Relaxed structures from a DFT study of interstitial H at the coincidence interface of Si-terminated NiSi2(111) with Ta-terminated WC-type TaN(0001)

They can include metastable forms and reference structures, such as a clean host or a free molecule. Learned potentials proposed many of the starting structures, and made any amorphous part.

A periodic cell (HN36Ni35Si70Ta48), relaxed in r2SCAN with the first 45 atoms held:
190
Lattice="9.52 3.2978 0 -7.616 6.5957 0 0 0 26.9676" pbc="T T T"
Si 3.81 4.396 0.139
N -1.902 5.495 21.661
N 4.791 1.666 21.769
N 1.925 2.19 21.811
N -0.964 2.732 21.757
N 6.663 3.867 21.811
N 0.955 4.912 21.769
N -4.764 6.065 21.757
N -7.614 6.595 21.839
N 5.684 6.611 21.769
N 2.842 7.132 21.811
N 0.023 7.69 21.757
N 3.81 4.396 21.869
Ta -2.245 3.911 23.131
Ta -0.358 5.991 23.131
Ta -3.103 6.585 23.131
Ta 6.404 2.234 23.228
Ta 0.64 3.231 23.228
Ta 4.386 7.724 23.228
Ta -1.256 1.156 23.312
Ta -5.983 7.106 23.312
Ta 1.533 8.225 23.312
Ta 3.572 2.708 23.351
Ta 5.392 5.034 23.351
Ta 2.467 5.447 23.351
Si -1.953 3.098 25.421
Si 5.538 3.337 25.393
Si 2.029 3.43 25.393
Si 3.864 6.422 25.393
Si -7.614 6.595 25.382
Si -3.953 6.738 25.421
Si 0.2 6.65 25.421
Ni -1.902 5.495 25.767
Ni 0.037 2.178 26.053
Ni -5.744 5.476 26.053
Ni 0.002 8.833 26.053
Ni 3.757 2.24 26.371
Ni 5.704 5.428 26.371
Ni 1.97 5.52 26.371
Si -3.798 4.416 26.811
Si -0.019 4.393 26.811
Si -1.889 7.677 26.811
Si 1.878 1.098 26.934
Si 7.633 4.372 26.934
Si 1.92 7.719 26.934
Si -1.901 5.488 1.297
Si 0 2.185 1.438
Si -5.713 5.491 1.438
Si 0.008 8.785 1.436
Si 3.805 2.206 1.628
Si 1.925 5.481 1.629
Si 5.702 5.471 1.629
Ni -3.8 4.438 2.233
Ni -0.045 4.364 2.238
Ni -1.857 7.655 2.235
Ni 1.872 1.068 2.302
Ni 7.656 4.365 2.301
Ni 1.906 7.723 2.302
Ni 3.812 4.384 2.451
Si -1.927 3.285 3.05
Si -3.79 6.606 3.048
Si 1.878 3.277 3.072
Si 5.738 3.263 3.07
Si 0.017 6.56 3.053
Si 3.82 6.613 3.069
Si 1.908 9.879 3.118
Si 1.898 1.072 4.629
Si -3.805 4.417 4.585
Si -0.03 4.354 4.59
Si 7.635 4.369 4.629
Si -1.86 7.656 4.588
Si 1.909 7.686 4.63
Si 3.814 4.374 4.702
Ni -1.952 3.269 5.386
Ni 1.888 3.274 5.39
Ni 5.732 3.258 5.388
Ni 0.036 6.532 5.391
Ni -3.78 6.621 5.383
Ni 3.823 6.591 5.386
Ni 1.911 9.868 5.461
Si -0.02 2.203 6.156
Si 3.813 2.2 6.206
Si -5.665 5.479 6.158
Si -1.899 5.471 6.181
Si 1.935 5.462 6.209
Si 5.696 5.457 6.21
Si -0.006 8.735 6.164
Si 5.708 3.248 7.733
Si -1.933 3.282 7.741
Si 1.902 3.288 7.735
Si 0.008 6.521 7.748
Si -3.761 6.585 7.738
Si 3.841 6.559 7.731
Si 1.914 9.857 7.757
Ni -0.004 2.219 8.436
Ni -5.638 5.44 8.44
Ni 3.818 2.208 8.541
Ni 1.952 5.444 8.548
Ni 5.682 5.44 8.548
Ni -1.896 5.459 8.473
Ni -0.038 8.723 8.451
Si 1.902 1.052 9.164
Si 7.64 4.359 9.175
Si 1.915 7.682 9.164
Si -3.709 4.364 9.441
Si -0.037 4.424 9.423
Si -1.932 7.584 9.419
Si 3.819 4.357 9.451
Si 0.027 2.19 10.736
Si -5.657 5.409 10.743
Si -0.039 8.739 10.762
Si 3.809 2.177 10.911
Si 1.944 5.446 10.907
Si 5.697 5.434 10.917
Ni 1.842 1.012 11.386
Ni 7.677 4.312 11.398
Ni 1.936 7.745 11.382
Ni -3.837 4.244 11.815
Ni 0.122 4.349 11.773
Ni -1.954 7.709 11.763
Ni 3.802 4.351 11.898
Si 0.213 6.778 12.309
Si 1.905 9.863 12.335
Si -1.664 2.957 12.396
Si 1.934 3.045 12.445
Si 5.835 3.354 12.413
Si -1.898 5.408 12.408
Si -4.152 6.509 12.377
Si 3.652 6.618 12.435
H -1.544 7.154 13.891
Ta 1.61 0.602 14.417
Ta 8.207 4.396 14.432
Ta 1.618 8.196 14.424
Ta 5.349 4.975 14.541
Ta 6.365 2.225 14.613
Ta 3.532 2.787 14.559
Ta 0.586 3.31 14.582
Ta -2.292 3.864 14.62
Ta -5.042 4.43 14.576
Ta 2.549 5.445 14.557
Ta -0.258 5.968 14.624
Ta -3.156 6.644 14.642
N 0.003 0.002 15.907
N 1.912 2.22 15.981
N -0.98 2.731 16.013
N 6.644 3.859 15.999
N 3.813 4.403 16.031
N -4.761 6.087 16.01
N 2.872 7.133 15.98
N 0.034 7.684 16.017
N 4.765 1.676 16.064
N 0.97 4.931 16.055
N -1.903 5.497 16.077
N 5.688 6.596 16.054
Ta 1.58 0.559 17.418
Ta 8.252 4.392 17.422
Ta 1.597 8.25 17.418
Ta 6.359 2.204 17.464
Ta 3.489 2.755 17.466
Ta 0.633 3.289 17.455
Ta -2.226 3.844 17.467
Ta -5.084 4.407 17.454
Ta 5.394 4.949 17.465
Ta 2.545 5.499 17.465
Ta -0.306 6.046 17.468
Ta -3.176 6.605 17.472
N 0.002 0.001 18.885
N 4.763 1.665 18.905
N 1.908 2.194 18.901
N -0.95 2.733 18.892
N 6.669 3.856 18.903
N 3.81 4.4 18.921
N 0.965 4.939 18.903
N -1.902 5.498 18.887
N -4.774 6.055 18.891
N 5.699 6.593 18.902
N 2.851 7.148 18.901
N 0.016 7.705 18.891
Ta 0.642 3.284 20.348
Ta -2.227 3.838 20.316
Ta -0.303 6.045 20.316
Ta -3.176 6.608 20.317
Ta 4.429 7.698 20.348
Ta 1.584 0.553 20.358
Ta 6.358 2.211 20.35
Ta 3.497 2.755 20.382
Ta 8.251 4.392 20.358
Ta 5.389 4.949 20.382
Ta 2.543 5.49 20.381
Ta 1.594 8.247 20.358

A periodic cell (HN36Ni35Si70Ta48), relaxed in r2SCAN with the first 45 atoms held:
190
Lattice="9.52 3.2978 0 -7.616 6.5957 0 0 0 26.9676" pbc="T T T"
Si 3.81 4.396 0.139
N -1.902 5.495 21.661
N 4.791 1.666 21.769
N 1.925 2.19 21.811
N -0.964 2.732 21.757
N 6.663 3.867 21.811
N 0.955 4.912 21.769
N -4.764 6.065 21.757
N -7.614 6.595 21.839
N 5.684 6.611 21.769
N 2.842 7.132 21.811
N 0.023 7.69 21.757
N 3.81 4.396 21.869
Ta -2.245 3.911 23.131
Ta -0.358 5.991 23.131
Ta -3.103 6.585 23.131
Ta 6.404 2.234 23.228
Ta 0.64 3.231 23.228
Ta 4.386 7.724 23.228
Ta -1.256 1.156 23.312
Ta -5.983 7.106 23.312
Ta 1.533 8.225 23.312
Ta 3.572 2.708 23.351
Ta 5.392 5.034 23.351
Ta 2.467 5.447 23.351
Si -1.953 3.098 25.421
Si 5.538 3.337 25.393
Si 2.029 3.43 25.393
Si 3.864 6.422 25.393
Si -7.614 6.595 25.382
Si -3.953 6.738 25.421
Si 0.2 6.65 25.421
Ni -1.902 5.495 25.767
Ni 0.037 2.178 26.053
Ni -5.744 5.476 26.053
Ni 0.002 8.833 26.053
Ni 3.757 2.24 26.371
Ni 5.704 5.428 26.371
Ni 1.97 5.52 26.371
Si -3.798 4.416 26.811
Si -0.019 4.393 26.811
Si -1.889 7.677 26.811
Si 1.878 1.098 26.934
Si 7.633 4.372 26.934
Si 1.92 7.719 26.934
Si -1.902 5.496 1.296
Si 0 2.193 1.436
Si -5.714 5.5 1.436
Si 0.007 8.794 1.436
Si 3.802 2.216 1.627
Si 1.925 5.492 1.627
Si 5.701 5.48 1.627
Ni -3.802 4.446 2.228
Ni -0.044 4.375 2.231
Ni -1.861 7.666 2.23
Ni 1.87 1.077 2.302
Ni 7.654 4.377 2.3
Ni 1.905 7.735 2.302
Ni 3.81 4.396 2.45
Si -1.926 3.3 3.043
Si -3.792 6.615 3.042
Si 0.013 6.573 3.044
Si 1.876 3.289 3.067
Si 5.737 3.276 3.065
Si -7.614 6.595 3.119
Si 3.819 6.626 3.066
Si 1.895 1.09 4.628
Si -3.808 4.434 4.58
Si -0.028 4.377 4.582
Si 7.632 4.392 4.627
Si -1.868 7.679 4.581
Si 1.904 7.71 4.628
Si 3.81 4.397 4.7
Ni -1.947 3.298 5.374
Ni 1.887 3.294 5.384
Ni 5.729 3.283 5.383
Ni -3.783 6.635 5.374
Ni 0.025 6.557 5.375
Ni 3.817 6.616 5.383
Ni 0.001 0 5.464
Si -0.023 2.231 6.157
Si 3.811 2.217 6.19
Si -5.669 5.504 6.157
Si -1.902 5.496 6.183
Si 1.923 5.488 6.191
Si 5.699 5.487 6.191
Si -0.012 8.757 6.158
Si -1.929 3.323 7.73
Si 1.901 3.32 7.727
Si 5.699 3.283 7.727
Si -3.769 6.607 7.73
Si -0.006 6.559 7.731
Si 3.832 6.59 7.727
Si -7.614 6.595 7.759
Ni -0.003 2.264 8.441
Ni -5.65 5.47 8.44
Ni -0.052 8.757 8.443
Ni 3.814 2.227 8.516
Ni -1.902 5.496 8.48
Ni 1.93 5.481 8.517
Ni 5.689 5.485 8.517
Si 1.898 1.086 9.156
Si 7.635 4.397 9.158
Si 1.899 7.71 9.156
Si -3.718 4.402 9.443
Si 3.811 4.397 9.376
Si -0.045 4.471 9.442
Si -1.943 7.616 9.444
Si 0.03 2.252 10.746
Si -5.676 5.442 10.746
Si -0.062 8.79 10.747
Si 3.801 2.2 10.883
Si 1.911 5.502 10.883
Si 5.716 5.487 10.884
Ni 1.833 1.047 11.375
Ni 7.698 4.358 11.376
Ni 1.897 7.783 11.375
Ni 3.809 4.397 11.715
Ni -3.842 4.291 11.822
Ni 0.109 4.418 11.82
Ni -1.977 7.776 11.822
Si -7.615 6.595 12.327
Si -1.701 3.008 12.37
Si 1.929 3.079 12.419
Si 5.889 3.427 12.419
Si -4.158 6.563 12.37
Si 3.607 6.684 12.42
Si 0.149 6.915 12.37
Si -1.902 5.495 12.458
H 3.809 4.396 13.656
Ta 1.614 0.6 14.423
Ta 8.195 4.392 14.423
Ta 1.62 8.196 14.423
Ta 3.52 2.765 14.585
Ta 0.586 3.319 14.578
Ta -2.284 3.86 14.621
Ta -5.032 4.428 14.578
Ta 5.367 4.961 14.585
Ta 2.541 5.463 14.585
Ta -0.296 5.982 14.62
Ta -3.126 6.642 14.62
Ta -1.263 8.74 14.578
N -7.614 6.595 15.903
N 1.909 2.214 15.988
N -0.976 2.729 16.012
N 6.65 3.841 15.988
N -4.761 6.077 16.012
N 2.871 7.133 15.987
N 0.03 7.68 16.011
N 4.763 1.666 16.061
N 3.81 4.396 16.061
N 0.97 4.935 16.061
N -1.902 5.495 16.074
N 5.697 6.586 16.062
Ta 1.581 0.553 17.418
Ta 8.252 4.387 17.418
Ta 1.596 8.248 17.418
Ta 3.49 2.748 17.477
Ta 0.634 3.287 17.456
Ta -2.223 3.84 17.468
Ta -5.082 4.403 17.456
Ta 5.397 4.943 17.476
Ta 2.543 5.497 17.477
Ta -0.308 6.045 17.468
Ta -3.175 6.601 17.468
Ta -1.258 8.796 17.456
N 4.764 1.661 18.906
N 1.906 2.19 18.904
N -0.949 2.73 18.891
N 6.672 3.851 18.904
N 3.81 4.396 18.927
N 0.964 4.937 18.906
N -1.902 5.495 18.887
N -4.774 6.052 18.891
N -7.614 6.595 18.884
N 5.701 6.59 18.906
N 2.851 7.148 18.904
N 0.016 7.704 18.891
Ta 6.359 2.209 20.349
Ta 0.642 3.282 20.349
Ta -2.227 3.837 20.316
Ta -0.303 6.044 20.316
Ta -3.176 6.606 20.316
Ta 4.429 7.697 20.349
Ta 1.584 0.552 20.358
Ta 3.497 2.753 20.384
Ta 8.252 4.391 20.358
Ta 5.39 4.947 20.384
Ta 2.543 5.489 20.384
Ta 1.594 8.246 20.358

A slab (HN36Ni35Si70Ta48), relaxed in r2SCAN with the first 45 atoms held:
190
Lattice="9.52 3.2978 0 -7.616 6.5957 0 0 0 37.73" pbc="T T F"
N -1.901 5.497 13.609
N 4.792 1.668 13.718
N -0.963 2.733 13.705
N 0.956 4.913 13.718
N -4.764 6.067 13.705
N 5.685 6.612 13.718
N 0.023 7.691 13.705
N 0.003 0 13.788
N 1.926 2.192 13.76
N 6.664 3.868 13.76
N 3.811 4.398 13.818
N 2.843 7.133 13.76
Ta -2.244 3.912 15.079
Ta -0.357 5.992 15.079
Ta -3.102 6.586 15.079
Ta 6.405 2.235 15.177
Ta 0.641 3.232 15.177
Ta 4.386 7.726 15.177
Ta -1.255 1.158 15.26
Ta 3.573 2.709 15.299
Ta 5.392 5.036 15.299
Ta 2.468 5.448 15.299
Ta -5.982 7.107 15.26
Ta 1.534 8.226 15.26
Si 0.003 0 17.331
Si 5.538 3.339 17.341
Si 2.03 3.431 17.341
Si 3.864 6.423 17.341
Si -1.952 3.1 17.37
Si -3.952 6.74 17.37
Si 0.2 6.652 17.37
Ni -1.901 5.497 17.716
Ni 0.037 2.179 18.001
Ni -5.744 5.477 18.001
Ni 0.003 8.835 18.001
Ni 3.757 2.242 18.319
Ni 5.705 5.429 18.319
Ni 1.97 5.522 18.319
Si -3.797 4.417 18.76
Si -0.018 4.395 18.76
Si -1.888 7.679 18.76
Si 1.878 1.1 18.882
Si 7.633 4.373 18.882
Si 1.921 7.72 18.882
Si 3.811 4.398 19.055
H -3.491 4.948 5.418
Ta 1.577 0.561 6.512
Ta -1.274 1.106 6.509
Ta 3.492 2.741 6.511
Ta 0.631 3.304 6.506
Ta -2.224 3.85 6.496
Ta -5.071 4.399 6.503
Ta 5.394 4.932 6.515
Ta 2.551 5.501 6.511
Ta -0.299 6.053 6.503
Ta -3.173 6.594 6.497
Ta 1.6 8.248 6.509
Ta -1.269 8.788 6.507
N 0.001 0.002 7.983
N 4.763 1.657 7.973
N 1.907 2.201 7.983
N -0.946 2.745 7.972
N 6.666 3.848 7.983
N 3.811 4.396 7.987
N 0.96 4.947 7.978
N -1.901 5.498 7.966
N -4.761 6.048 7.974
N 5.711 6.593 7.976
N 2.855 7.144 7.978
N 0.006 7.699 7.977
Ta 1.589 0.55 9.403
Ta -1.267 1.099 9.402
Ta 6.351 2.202 9.397
Ta 3.494 2.751 9.407
Ta 0.639 3.297 9.397
Ta -2.22 3.846 9.381
Ta -5.078 4.397 9.395
Ta 5.396 4.948 9.407
Ta 2.543 5.496 9.407
Ta -0.313 6.046 9.384
Ta -3.172 6.599 9.381
Ta 1.59 8.246 9.402
N 4.764 1.659 10.845
N -0.949 2.743 10.843
N 0.963 4.942 10.845
N -1.902 5.497 10.818
N -4.764 6.049 10.842
N 5.706 6.593 10.844
N 0.009 7.701 10.843
N 0.002 0.001 10.862
N 1.911 2.198 10.859
N 6.666 3.853 10.859
N 3.811 4.398 10.87
N 2.855 7.143 10.859
Ta 1.588 0.554 12.315
Ta 6.357 2.21 12.296
Ta 3.499 2.755 12.328
Ta 0.643 3.287 12.296
Ta -2.226 3.841 12.256
Ta 8.251 4.394 12.315
Ta 5.39 4.949 12.328
Ta 2.544 5.49 12.328
Ta -0.304 6.044 12.256
Ta -3.174 6.607 12.256
Ta 4.433 7.697 12.295
Ta 1.593 8.245 12.315
Si -1.898 5.497 20.215
Si 0.005 2.197 20.357
Si -5.707 5.5 20.357
Si 0.01 8.795 20.358
Si 3.807 2.221 20.546
Si 1.934 5.493 20.547
Si 5.703 5.478 20.546
Ni -3.794 4.439 21.149
Ni -0.034 4.383 21.15
Ni -1.864 7.668 21.148
Ni 1.878 1.08 21.218
Ni 7.656 4.379 21.219
Ni 1.91 7.733 21.22
Ni 3.814 4.397 21.388
Si -1.913 3.301 21.97
Si 1.876 3.287 21.998
Si 5.744 3.273 21.999
Si -7.609 6.596 22.035
Si -3.791 6.608 21.969
Si 0.013 6.581 21.97
Si 3.823 6.63 21.999
Si 1.9 1.087 23.548
Si -3.793 4.423 23.506
Si -0.014 4.391 23.506
Si 7.644 4.394 23.549
Si -1.876 7.679 23.505
Si 3.818 4.399 23.644
Si 1.909 7.714 23.55
Ni -1.912 3.299 24.312
Ni 1.881 3.289 24.329
Ni 5.746 3.276 24.329
Ni -3.791 6.613 24.311
Ni 0.018 6.582 24.312
Ni 3.824 6.63 24.33
Ni -7.607 6.597 24.373
Si -0.013 2.202 25.126
Si 3.813 2.204 25.104
Si -5.693 5.515 25.125
Si -1.897 5.498 25.101
Si 1.917 5.498 25.105
Si 5.718 5.493 25.105
Si 0.016 8.778 25.125
Si -1.899 3.3 26.65
Si -3.796 6.6 26.649
Si 0.01 6.593 26.65
Si 1.901 3.296 26.663
Si 5.73 3.289 26.663
Si -7.607 6.597 26.684
Si 3.821 6.609 26.663
Ni 3.814 2.202 27.434
Ni -1.895 5.497 27.433
Ni 1.917 5.499 27.434
Ni 5.721 5.493 27.434
Ni -0.002 2.203 27.455
Ni -5.694 5.506 27.454
Ni 0.013 8.783 27.455
Si 1.911 1.106 28.229
Si -3.795 4.396 28.225
Si 0.008 4.402 28.225
Si 3.817 4.397 28.221
Si 7.621 4.392 28.229
Si -1.898 7.693 28.224
Si 1.921 7.695 28.229
Si 0.009 2.198 29.816
Si 3.82 2.195 29.806
Si -5.695 5.497 29.816
Si -1.891 5.494 29.805
Si 1.918 5.494 29.805
Si 5.726 5.492 29.806
Si 0.014 8.787 29.816
Ni 1.916 1.1 30.512
Ni -3.792 4.393 30.508
Ni 0.013 4.398 30.509
Ni 3.821 4.394 30.505
Ni 7.627 4.392 30.513
Ni -1.894 7.691 30.508
Ni 1.921 7.691 30.512
Si -1.89 3.296 31.224
Si 1.917 3.299 31.221
Si 5.723 3.294 31.22
Si -7.603 6.594 31.225
Si -3.795 6.593 31.225
Si 0.013 6.595 31.225
Si 3.824 6.592 31.219

A slab (HN36Ni35Si70Ta48), relaxed in r2SCAN with the first 45 atoms held:
190
Lattice="9.52 3.2978 0 -7.616 6.5957 0 0 0 37.73" pbc="T T F"
N -1.901 5.497 13.609
N 4.792 1.668 13.718
N -0.963 2.733 13.705
N 0.956 4.913 13.718
N -4.764 6.067 13.705
N 5.685 6.612 13.718
N 0.023 7.691 13.705
N 0.003 0 13.788
N 1.926 2.192 13.76
N 6.664 3.868 13.76
N 3.811 4.398 13.818
N 2.843 7.133 13.76
Ta -2.244 3.912 15.079
Ta -0.357 5.992 15.079
Ta -3.102 6.586 15.079
Ta 6.405 2.235 15.177
Ta 0.641 3.232 15.177
Ta 4.386 7.726 15.177
Ta -1.255 1.158 15.26
Ta 3.573 2.709 15.299
Ta 5.392 5.036 15.299
Ta 2.468 5.448 15.299
Ta -5.982 7.107 15.26
Ta 1.534 8.226 15.26
Si 0.003 0 17.331
Si 5.538 3.339 17.341
Si 2.03 3.431 17.341
Si 3.864 6.423 17.341
Si -1.952 3.1 17.37
Si -3.952 6.74 17.37
Si 0.2 6.652 17.37
Ni -1.901 5.497 17.716
Ni 0.037 2.179 18.001
Ni -5.744 5.477 18.001
Ni 0.003 8.835 18.001
Ni 3.757 2.242 18.319
Ni 5.705 5.429 18.319
Ni 1.97 5.522 18.319
Si -3.797 4.417 18.76
Si -0.018 4.395 18.76
Si -1.888 7.679 18.76
Si 1.878 1.1 18.882
Si 7.633 4.373 18.882
Si 1.921 7.72 18.882
Si 3.811 4.398 19.055
H 4.762 1.654 5.408
Ta 1.581 0.549 6.508
Ta 6.374 2.21 6.511
Ta 3.474 2.767 6.515
Ta 0.642 3.298 6.505
Ta -2.221 3.85 6.498
Ta -5.073 4.4 6.505
Ta 8.251 4.394 6.508
Ta 5.398 4.954 6.51
Ta 2.543 5.494 6.509
Ta -0.307 6.042 6.499
Ta -3.177 6.573 6.504
Ta 1.587 8.247 6.508
N 0.005 0.002 7.982
N 4.762 1.653 7.965
N 1.904 2.202 7.981
N -0.948 2.747 7.975
N 6.67 3.853 7.981
N 3.808 4.402 7.984
N 0.957 4.948 7.976
N -1.901 5.493 7.966
N -4.762 6.043 7.975
N 5.711 6.593 7.976
N 2.858 7.145 7.981
N 0.009 7.699 7.975
Ta 1.589 0.551 9.403
Ta -1.266 1.099 9.403
Ta 6.35 2.202 9.395
Ta 3.494 2.751 9.405
Ta 0.639 3.297 9.397
Ta -2.22 3.845 9.384
Ta -5.078 4.397 9.397
Ta 5.395 4.946 9.407
Ta 2.542 5.497 9.407
Ta -0.313 6.048 9.384
Ta -3.172 6.599 9.382
Ta 1.591 8.247 9.403
N 4.764 1.659 10.842
N -0.948 2.742 10.842
N 0.962 4.942 10.844
N -1.902 5.498 10.818
N -4.763 6.049 10.842
N 5.706 6.592 10.844
N 0.008 7.701 10.842
N 0.004 0.001 10.861
N 1.912 2.198 10.858
N 6.666 3.853 10.858
N 3.811 4.397 10.868
N 2.855 7.143 10.858
Ta 1.588 0.554 12.315
Ta 6.357 2.21 12.295
Ta 3.499 2.755 12.328
Ta 0.643 3.287 12.296
Ta -2.226 3.84 12.256
Ta 8.251 4.394 12.315
Ta 5.39 4.949 12.328
Ta 2.543 5.49 12.328
Ta -0.305 6.044 12.256
Ta -3.173 6.607 12.256
Ta 4.433 7.697 12.296
Ta 1.593 8.245 12.315
Si -1.899 5.498 20.215
Si 0.003 2.198 20.357
Si -5.708 5.5 20.357
Si 0.008 8.795 20.358
Si 3.805 2.222 20.546
Si 1.933 5.494 20.547
Si 5.702 5.479 20.546
Ni -3.795 4.44 21.149
Ni -0.035 4.383 21.149
Ni -1.866 7.669 21.148
Ni 1.876 1.08 21.218
Ni 7.654 4.38 21.219
Ni 1.909 7.734 21.22
Ni 3.813 4.398 21.387
Si 0.005 0.001 22.035
Si -1.915 3.301 21.97
Si 1.875 3.288 21.998
Si 5.743 3.274 21.998
Si -3.793 6.609 21.969
Si 0.011 6.582 21.97
Si 3.822 6.631 21.999
Si 1.897 1.088 23.548
Si -3.796 4.424 23.506
Si -0.017 4.392 23.506
Si 7.641 4.395 23.549
Si -1.878 7.68 23.505
Si 1.906 7.715 23.55
Si 3.815 4.4 23.644
Ni -1.915 3.3 24.312
Ni 1.878 3.29 24.328
Ni 5.743 3.277 24.328
Ni -3.794 6.614 24.311
Ni 0.016 6.583 24.311
Ni 3.821 6.631 24.329
Ni 0.006 0.003 24.373
Si -0.015 2.203 25.125
Si 3.81 2.206 25.104
Si -5.697 5.516 25.125
Si -1.9 5.5 25.1
Si 1.913 5.499 25.104
Si 5.714 5.495 25.104
Si 0.013 8.779 25.125
Si -1.903 3.302 26.649
Si -3.8 6.602 26.649
Si 0.006 6.594 26.649
Si 0.005 0.003 26.684
Si 1.897 3.297 26.662
Si 5.726 3.291 26.662
Si 3.817 6.611 26.662
Ni 3.81 2.203 27.433
Ni -1.899 5.499 27.431
Ni 1.913 5.5 27.433
Ni 5.717 5.495 27.433
Ni -0.006 2.204 27.454
Ni -5.698 5.507 27.454
Ni 0.008 8.785 27.454
Si 1.906 1.107 28.228
Si -3.799 4.397 28.224
Si 0.004 4.403 28.224
Si 3.813 4.399 28.22
Si 7.617 4.393 28.228
Si -1.902 7.694 28.224
Si 1.916 7.696 28.228
Si 0.005 2.199 29.815
Si 3.816 2.197 29.805
Si -5.699 5.498 29.815
Si -1.895 5.495 29.804
Si 1.913 5.496 29.804
Si 5.722 5.494 29.805
Si 0.01 8.789 29.815
Ni 1.912 1.102 30.512
Ni -3.796 4.394 30.507
Ni 0.009 4.399 30.507
Ni 3.816 4.396 30.504
Ni 7.622 4.393 30.512
Ni -1.898 7.692 30.507
Ni 1.916 7.693 30.511
Si -1.894 3.297 31.224
Si 1.913 3.301 31.219
Si 5.718 3.295 31.219
Si -7.607 6.595 31.224
Si -3.8 6.594 31.224
Si 0.009 6.597 31.224
Si 3.82 6.594 31.218
